Relaxed crystal structures

Ba6PdAu2 (Pnnm), relaxed in r2SCAN:
{"group": "Pnnm", "cell": {"a": 7.665, "b": 8.145, "c": 13.852}, "sites": [["Ba", "4g", 0.2235, 0.3279, 0], ["Ba", "8h", 0.2374, 0.8356, 0.1623], ["Pd", "2a", 0, 0, 0], ["Au", "4f", 0, 0.5, 0.1761]]}

Sr6PdAu2 (Pnnm), relaxed in r2SCAN:
{"group": "Pnnm", "cell": {"a": 7.247, "b": 7.706, "c": 13.226}, "sites": [["Sr", "4g", 0.2289, 0.3298, 0], ["Sr", "8h", 0.2406, 0.8354, 0.1619], ["Pd", "2a", 0, 0, 0], ["Au", "4f", 0, 0.5, 0.1763]]}

La2Pt (R-3m), relaxed in r2SCAN:
{"group": "R-3m", "cell": {"a": 4.35, "c": 18.432}, "sites": [["La", "6c", 0, 0, 0.2504], ["Pt", "3a", 0, 0, 0]]}
